Relaxed structures: amorphous Al61Mg17B14Ti8 oxide

A learned potential made each cell by melting and quenching, and DFT then relaxed it at 0 K.

A cell of the glass, with its volume free (Al24B6Mg7O58Ti3), relaxed in r2SCAN+rVV10:
98
Lattice="10.3365 0 0 0 10.3365 0 0 0 10.3365" pbc="T T T"
Al 0.983 3.057 0.013
O 7.979 8.033 0.105
O 4.009 1.712 0.194
Mg 8.815 5.995 0.221
O 5.146 7.106 0.246
Al 5.521 5.328 0.435
O 1.538 5.997 0.499
Al 9.228 9.17 0.532
O 5.508 9.67 0.814
Al 6.431 8.174 0.862
O 0.121 7.979 1.014
O 3.736 4.821 1.141
Al 5.07 0.933 1.349
Mg 2.321 1.147 1.347
O 1.649 3.035 1.665
O 8.912 0.027 1.789
O 6.204 2.051 2.103
O 5.969 5.174 2.141
O 9.548 5.573 2.095
Ti 0.961 6.832 2.142
O 2.529 7.942 2.118
Mg 8.143 1.847 2.287
O 1.273 0.15 2.629
Ti 2.902 4.018 2.579
O 6.917 7.816 2.564
O 3.787 0.754 2.676
O 8.016 3.798 2.778
B 9.051 4.661 2.982
Al 6.166 3.68 3.149
O 2.123 5.596 3.188
B 3.325 7.991 3.175
Al 10 0.095 3.325
Al 6 6.468 3.288
O 4.322 3.252 3.416
O 4.467 7.292 3.468
O 9.493 1.72 3.709
Al 7.167 9.047 3.844
O 5.927 10.219 3.935
Al 2.441 0.161 3.967
Al 4.922 1.391 4.002
O 0.359 7.03 4.032
O 9.714 4.52 4.248
O 8.927 9.178 4.199
O 3.127 8.871 4.255
O 1.669 3.517 4.45
O 6.065 5.177 4.532
Al 1.012 5.319 4.543
O 6.246 2.481 4.656
Al 0.026 2.846 4.67
O 0.93 10.31 5.02
O 6.453 7.855 5.058
Al 4.631 8.276 5.112
O 3.43 1.135 5.202
Al 9.945 8.089 5.17
B 6.722 2.563 5.957
Ti 5.229 5.1 6.141
O 4.068 6.915 6.12
Mg 2.492 2.865 6.165
O 1.138 5.716 6.26
O 4.77 9.575 6.324
O 7.677 1.74 6.375
O 0.199 2.516 6.366
B 0.767 9.957 6.389
O 3.516 4.533 6.537
O 8.804 7.476 6.545
O 0.731 8.468 6.538
Al 7.037 7.516 6.693
O 6.13 3.517 6.779
Al 2.731 6.092 6.936
O 9.718 10.244 6.91
Al 3.564 0.444 7.009
Al 9.221 1.608 7.12
O 6.368 6.033 7.247
Mg 9.863 5.732 7.345
O 1.791 0.114 7.361
O 3.651 2.051 7.642
B 5.362 9.383 7.599
Al 9.698 8.559 7.836
O 6.561 8.799 7.76
O 8.725 4.353 7.983
Mg 6.771 4.495 8.419
O 4.477 9.887 8.496
O 2.613 6.479 8.657
O 9.098 2.134 8.79
O 10.14 7.041 8.771
B 9.204 3.48 8.936
Al 1.24 10.288 9.105
Al 3.82 2.82 9.181
O 2.25 3.716 9.331
O 4.739 4.399 9.294
O 9.938 9.596 9.283
Al 1.277 7.369 9.721
O 2.149 8.921 9.738
Al 2.948 5.228 9.921
O 9.866 3.992 10.048
Mg 4.074 8.722 10.046
O 1.224 1.345 10.075
O 7.152 5.151 10.143

A cell of the glass, with its volume free (Al25B5Mg7O58Ti3), relaxed in r2SCAN+rVV10:
98
Lattice="10.2894 0 0 0 10.2894 0 0 0 10.2894" pbc="T T T"
Ti 1.693 9.136 0.035
O 7.101 2.304 0.071
O 4.117 3.22 0.133
O 3.751 8.92 0.161
Al 8.564 1.111 0.263
O 8.258 7.182 0.256
O 9.762 2.347 0.732
O 2.931 5.849 0.826
O 5.334 6.863 0.828
O 0.388 8.168 0.993
O 4.928 0.657 1.121
O 10.222 5.057 1.052
Al 3.401 4.257 1.328
Al 8.499 5.605 1.257
O 8.428 10.015 1.263
Mg 5.613 2.429 1.403
Mg 1.225 6.427 1.546
Al 9.013 8.456 1.684
Al 0.115 3.476 1.862
O 2.174 9.828 1.893
O 1.943 3.516 2.088
B 5.167 7.129 2.144
Al 3.962 9.842 2.058
O 7.836 4.224 2.156
O 4.795 4.086 2.427
O 8.724 6.802 2.611
O 4.704 8.321 2.643
O 6.63 1.905 3.131
Al 1.228 8.919 3.092
O 5.495 6.248 3.194
B 5.502 4.862 3.3
O 1.659 7.218 3.271
O 9.784 8.888 3.362
O 4.146 0.475 3.606
O 10.145 3.896 3.575
Ti 7.732 3.241 3.651
Ti 1.72 3.459 4
O 1.039 1.591 4.144
Al 9.429 7.325 4.165
Al 5.722 0.943 4.327
O 6.281 4.279 4.292
O 2.688 5.01 4.461
Al 2.687 0.877 4.583
Mg 5.138 8.208 4.59
O 1.878 9.555 4.599
O 6.492 9.704 4.609
O 3.206 2.605 4.793
Al 1.973 6.569 4.95
O 8.702 2.454 5.062
O 0.181 6.362 5.225
Al 10.016 1.277 5.32
O 8.151 7.675 5.32
O 3.321 7.858 5.45
Mg 9.758 4.486 5.617
Al 7.804 9.375 5.708
B 2.541 9.055 5.826
O 5.589 1.756 5.916
O 9.388 10.047 5.902
O 1.243 3.725 6.027
O 3.376 0.018 6.123
Al 3.09 4.054 6.084
O 5.666 7.154 6.106
O 7.883 4.958 6.207
Mg 6.135 3.661 6.311
Al 7.253 6.615 6.351
O 4.594 4.826 6.497
O 0.684 1.243 6.865
O 2.356 6.119 6.867
Al 4.208 6.52 6.912
O 1.591 8.753 6.85
Al 4.268 1.252 6.963
O 3.321 2.729 7.33
O 7.136 9.448 7.291
Al 0.879 2.822 7.519
Al 0.241 9.894 7.509
O 9.581 3.57 7.768
Al 1.173 7.162 7.812
Al 8.225 4.697 7.969
O 7.64 6.529 8.111
O 9.911 8.339 8.118
O 6.81 3.536 8.252
B 7.396 9.917 8.522
O 10.266 5.917 8.586
O 4.635 6.877 8.596
O 4.243 0.972 8.724
O 8.445 0.429 8.873
Al 9.09 7.143 8.988
Al 3.266 2.534 9.094
O 1.592 3.084 9.116
O 1.078 10.276 9.186
O 2.065 7.564 9.329
B 7.259 3.378 9.542
Mg 6.368 7.358 9.489
O 6.45 9.406 9.472
Mg 10.288 4.136 9.586
O 8.105 4.505 9.863
Al 4.937 10.153 9.885
Al 3.694 7.076 10.047

A cell of the glass, with its volume free (Al24B6Mg7O58Ti3), relaxed in r2SCAN+rVV10:
98
Lattice="10.0826 0 0 0 10.0826 0 0 0 10.0826" pbc="T T T"
Al 5.318 0.93 0.111
Mg 6.312 3.511 0.072
O 1.91 6.464 0.102
O 0.551 1.735 0.199
Al 3.222 8.813 0.313
O 8.23 3.022 0.385
O 4.639 5.374 0.444
Ti 7.207 8.534 0.355
Mg 2.753 2.107 0.523
O 8.994 8.607 0.5
O 4.884 2.384 1.111
O 2.157 3.929 1.086
Al 2.971 5.446 1.05
O 9.468 5.783 1.181
O 6.184 9.913 1.206
B 10.054 1.847 1.455
Al 5.834 6.305 1.523
O 1.866 8.744 1.545
Al 8.667 4.279 1.626
O 6.918 4.794 1.637
O 4.413 7.935 1.635
Al 0.154 9.142 1.615
O 9.672 0.703 2.084
O 10.038 3.047 2.147
O 6.909 7.706 2.205
O 2.67 1.774 2.547
O 2.944 6.144 2.718
Al 4.482 2.611 2.795
Al 1.794 3.406 2.758
Al 2.99 7.998 2.8
Al 5.593 9.027 2.794
O 5.271 5.658 3.148
Mg 8.543 7.023 3.132
O 3.776 9.671 3.138
O 3.538 3.995 3.272
O 9.775 8.635 3.305
O 6.196 2.836 3.415
O 8.479 4.909 3.474
B 3.096 0.759 3.637
Al 6.649 4.545 3.563
B 3.913 5.371 3.585
Mg 8.575 0.226 3.674
O 6.668 0.103 3.776
O 4.231 1.535 4.291
O 1.011 3.706 4.298
O 2.181 7.907 4.333
O 1.903 0.517 4.443
Al 6.002 1.498 4.54
O 5.352 8.145 4.499
Al 0.958 9.079 4.584
Al 9.638 4.561 4.732
O 3.796 5.603 5.021
O 7.706 7.673 5.039
O 9.187 1.049 5.288
O 6.535 4.603 5.333
B 6.45 8.146 5.304
Mg 0.864 2.016 5.416
Mg 2.01 6.277 5.446
O 10 6.145 5.509
Mg 4.047 8.877 5.943
Al 5.031 4.947 6.08
O 0.154 8.786 6.09
O 6.416 1.822 6.216
O 9.132 3.743 6.202
Al 8.986 7.524 6.361
O 6.1 8.689 6.593
O 1.512 4.547 6.676
O 2.812 7.581 6.723
O 4.298 3.448 6.767
Al 9.519 0.28 6.89
Al 7.782 2.792 6.888
O 3.892 0.469 7.061
O 1.049 1.03 7.144
Al 4.971 1.849 7.317
Al 9.923 5.095 7.255
O 8.233 6.091 7.322
O 8.305 8.987 7.389
O 5.787 5.922 7.465
B 7.102 5.369 7.553
B 6.953 9.065 7.642
Ti 2.772 3.932 7.755
O 8.72 1.682 7.935
O 7.162 4.079 8.021
Al 2.448 0.612 8.129
O 0.403 6.623 8.176
O 3.413 5.489 8.304
Ti 2.181 7.432 8.337
O 2.737 2.355 8.667
O 5.732 1.989 8.867
O 0.029 4.241 8.87
O 1.854 9.148 8.909
O 6.492 9.423 8.854
Al 4.904 6.367 9.012
O 3.949 7.819 9.128
Al 9.438 2.615 9.263
Al 0.324 5.79 9.823
O 6.449 6.914 9.901
O 3.652 0.377 10.026

A cell of the glass, with its volume free (Al25B5Mg7O60Ti4), relaxed in r2SCAN+rVV10:
101
Lattice="10.2738 0 0 0 10.2738 0 0 0 10.2738" pbc="T T T"
O 7.679 8.305 0.032
O 10.081 5.274 0.064
Al 8.91 6.943 0.104
O 4.544 10.165 0.084
O 2.119 3.701 0.276
Al 4.855 1.527 0.46
Al 8.193 2.258 0.513
O 7.574 3.988 0.621
O 2.441 6.239 0.626
O 2.496 8.758 0.575
Al 1.26 5.038 0.977
O 6.392 1.822 1.147
Al 1.569 2.162 1.126
Al 4.118 5.926 1.128
O 5.013 7.383 1.23
Al 4.343 9.013 1.339
O 9.931 2.757 1.387
O 3.552 2.084 1.481
O 8.489 0.772 1.579
Mg 8.982 4.587 1.831
O 8.572 6.547 1.792
Mg 6.931 7.797 1.866
Al 1.721 9.308 2.043
O 1.126 0.689 2.16
Al 6.932 0.685 2.423
O 5.941 9.505 2.403
O 4.379 4.864 2.619
O 0.644 5.297 2.59
Al 9.813 1.291 2.69
Al 3.605 3.258 2.792
O 0.587 8.25 2.813
O 3.33 9.725 2.798
O 1.892 3.169 3.009
Ti 9.831 6.8 3.366
O 6.238 6.984 3.642
Al 0.547 3.977 3.942
O 3.617 7.349 3.948
O 9.256 0.182 3.998
O 7.001 1.519 3.977
Al 5.384 5.469 4.04
O 8.435 7.82 3.976
Mg 5.104 8.691 4.048
O 4.321 2.295 4.094
O 9.846 2.483 4.081
O 9.159 4.955 4.071
Ti 3.202 0.699 4.28
O 6.418 4.145 4.592
Mg 0.003 9.056 4.641
B 7.252 7.384 4.66
Al 8.561 1.471 4.994
Al 5.892 2.484 4.959
B 3.508 6.743 5.107
O 0.312 7.221 5.172
O 4.277 10.079 5.188
O 6.716 8.701 5.305
O 1.615 10.157 5.32
O 4.263 5.588 5.423
O 1.257 4.596 5.547
Al 8.063 4.619 5.458
O 7.35 6.325 5.587
O 2.213 2.045 5.958
B 1.309 1.018 6.12
O 8.118 2.86 6.103
O 7.875 0.363 6.329
O 2.937 7.212 6.274
B 7.383 9.354 6.342
Al 0.475 6.017 6.364
O 5.696 1.938 6.612
Mg 2.63 9.036 6.777
Al 1.824 3.552 6.856
O 9.181 5.245 6.869
O 0.285 1 6.961
Mg 7.505 6.672 7.432
Ti 4.037 6.033 7.514
O 7.577 8.61 7.501
Al 7.403 1.987 7.573
O 3.633 0.008 7.734
O 3.168 4.301 7.798
Al 4.96 1.041 7.927
O 5.755 5.974 7.97
O 0.555 3.397 8.107
O 0.93 6.176 8.087
O 6.73 3.498 8.377
O 1.39 8.926 8.417
O 6.593 0.602 8.626
Al 0.089 1.651 8.624
Al 9.905 4.95 8.562
O 3.478 7.158 8.736
O 8.689 2.068 9.05
Al 7.714 9.527 9.048
O 9.492 9.919 8.951
O 8.172 5.906 9.091
B 0.17 8.977 9.07
O 4.357 2.213 9.177
Al 3.494 3.702 9.443
Mg 2.746 10.184 9.432
Ti 6.607 4.756 9.485
Al 1.897 7.372 9.52
O 1.371 1.283 9.799
O 0.098 7.891 9.957
O 4.731 4.761 10.181

A cell of the glass, with its volume free (Al24B6Mg6O57Ti3), relaxed in r2SCAN+rVV10:
96
Lattice="10.15 0 0 0 10.15 0 0 0 10.15" pbc="T T T"
Mg 7.527 4.15 0.054
B 2.417 3.177 0.201
Ti 9.186 7.134 0.45
O 7.688 0.683 0.637
O 0.762 5.975 0.663
O 2.41 7.801 0.719
O 5.041 0.394 0.849
Ti 6.431 9.247 0.752
O 5.578 4.316 0.907
Al 10.051 4.44 0.896
O 5.007 7.778 0.952
O 8.514 5.496 1.142
O 1.407 3.376 1.192
O 0.992 0.465 1.533
O 3.301 5.644 1.543
O 8.397 3.149 1.745
O 3.886 2.626 2.098
Al 3.706 7.281 2.124
Al 7.877 1.507 2.167
O 9.509 7.771 2.217
Ti 4.42 4.31 2.322
Al 4.685 1.071 2.447
O 6.788 8.937 2.438
Mg 0.94 6.631 2.64
Al 8.355 4.693 2.838
O 0.059 4.755 2.866
Al 1.341 3.499 3.021
O 8.879 0.352 3.078
Al 0.498 0.555 3.134
O 6.349 1.656 3.106
Al 8.381 8.769 3.113
O 7.199 5.945 3.288
O 3.771 0.004 3.439
O 4.828 6.442 3.485
O 2.55 7.354 3.526
O 2.707 4.294 3.694
O 0.845 2.104 3.9
B 6.198 6.545 3.921
O 5.272 3.941 4.107
O 8.096 3.683 4.333
O 1.019 9.411 4.272
Al 6.554 2.798 4.458
Al 2.789 9.53 4.718
O 8.513 8.236 4.798
Al 3.612 6.811 4.898
Al 3.751 3.929 5.014
O 6.257 7.28 5.058
Al 9.971 9.008 5.531
B 7.238 8.162 5.668
O 3.652 8.336 5.736
O 6.671 9.514 5.763
O 9.375 0.447 5.876
Mg 0.744 1.802 5.875
O 3.914 2.515 5.919
Al 8.789 4.239 5.892
O 2.441 0.68 5.953
O 3.442 5.371 5.993
O 6.695 2.15 6.107
O 9.928 5.513 6.092
Al 7.706 0.659 6.399
B 3.562 1.324 6.48
O 9.38 2.842 6.738
O 7.313 4.7 6.784
Mg 5.083 9.078 6.934
O 7.502 7.682 7.012
O 0.289 8.183 6.952
O 4.34 0.725 7.429
O 1.706 3.236 7.41
Al 0.375 6.483 7.407
Al 6.317 3.337 7.457
Al 2.897 4.533 7.652
Al 7.595 6.133 7.815
O 4.731 4.045 7.978
O 7.832 0.158 8.072
Al 0.142 3.059 8.204
O 1.848 5.947 8.235
Mg 8.893 8.64 8.273
O 9.163 6.532 8.604
O 7.111 2.706 8.893
O 5.087 8.707 8.953
O 10.015 1.471 9.1
O 6.632 5.597 9.132
Al 8.186 1.356 9.247
Mg 3.979 0.442 9.331
O 4.106 6.499 9.309
O 9.552 3.975 9.448
O 2.212 9.682 9.416
Al 5.042 4.976 9.484
O 2.937 4.279 9.698
B 4.716 7.67 9.734
O 2.61 1.947 9.85
O 0.299 8.435 9.836
Al 1.21 0.859 10.065
Al 2.385 6.049 10.05
O 7.79 8.216 10.071
B 1.634 8.631 10.072

A cell of the glass, with its volume free (Al24B6Mg7O58Ti3), relaxed in r2SCAN+rVV10:
98
Lattice="10.1469 0 0 0 10.1469 0 0 0 10.1469" pbc="T T T"
O 7.524 1.205 0.123
O 7.81 6.276 0.14
B 6.225 1.449 0.48
O 0.57 5.438 0.519
Al 0.532 7.232 0.467
Mg 4.4 3.595 0.572
O 6.388 4.158 0.749
O 2.854 2.176 0.778
O 1.124 9.97 0.775
O 6.937 8.97 0.966
O 9.334 3.097 1.644
O 4.928 7.306 1.595
Al 2.346 0.788 1.659
O 5.705 1.038 1.674
Mg 7.128 7.227 1.735
Ti 5.226 9.331 1.659
Al 0.304 4.434 2.043
O 0.306 7.777 2.082
Mg 7.608 4.445 2.344
O 4.06 4.586 2.327
Al 0.253 9.541 2.543
O 3.557 9.975 2.478
O 8.814 0.272 2.631
Al 4.75 6.089 2.841
O 1.099 0.931 2.943
O 9.356 5.503 2.915
Al 8.937 1.976 2.955
O 1.484 3.676 3.122
O 6.47 5.887 3.27
O 7.411 2.809 3.366
O 7.995 7.929 3.445
Al 3.199 3.718 3.526
Al 9.641 7.173 3.625
O 5.514 9.062 3.616
Al 4.394 0.591 3.939
O 3.277 2.005 3.888
Mg 7.484 9.815 4.029
B 6.337 2.544 4.199
O 3.827 6.799 4.208
O 0.449 8.648 4.239
Al 1.447 2.007 4.272
O 6.034 1.219 4.404
O 9.78 2.429 4.529
Al 7.196 6.845 4.6
O 5.59 3.548 4.723
Al 4.519 8.284 4.965
O 3.097 4.271 5.184
O 8.762 6.438 5.283
O 3.789 9.824 5.367
B 9.333 3.125 5.645
Al 3.064 5.974 5.639
O 8.765 10.037 5.589
O 1.489 0.905 5.732
O 5.99 7.53 5.734
Al 0.316 9.664 5.658
O 1.29 6.312 5.896
O 8.017 3.106 6.026
Al 4.588 3.748 6.18
O 0.022 3.938 6.323
Al 9.874 5.646 6.319
O 3.198 7.616 6.623
Al 3.044 0.634 6.734
O 4.094 2.094 6.719
O 4.469 5.464 6.759
B 7.121 2.749 6.968
Al 5.536 6.766 7.295
O 0.704 8.863 7.282
Mg 8.238 0.038 7.365
O 6.984 1.464 7.402
O 6.09 3.539 7.476
Ti 1.693 7.299 7.547
O 4.678 0 7.884
O 7.026 6.134 7.935
Al 5.301 1.705 7.997
O 9.768 6.237 8.027
O 1.943 5.36 8.305
O 2.153 0.667 8.394
O 7.519 8.791 8.447
O 4.894 7.83 8.532
O 3.345 3.461 8.696
Al 8.282 7.217 8.767
B 4.687 9.157 8.814
B 3.099 4.798 8.858
O 9.454 0.46 8.963
O 8.639 4.001 9.044
Al 0.274 4.692 8.999
Al 0.839 9.663 9.121
Al 2.238 2.221 9.274
O 0.729 3.024 9.279
Ti 7.085 4.799 9.379
O 1.85 7.807 9.464
O 5.369 2.031 9.716
O 3.928 5.432 9.718
O 9.476 8.243 9.816
Mg 9.185 2.245 9.888
Al 8.14 9.641 9.944
Mg 3.804 7.31 10.124
O 4.286 9.364 10.123
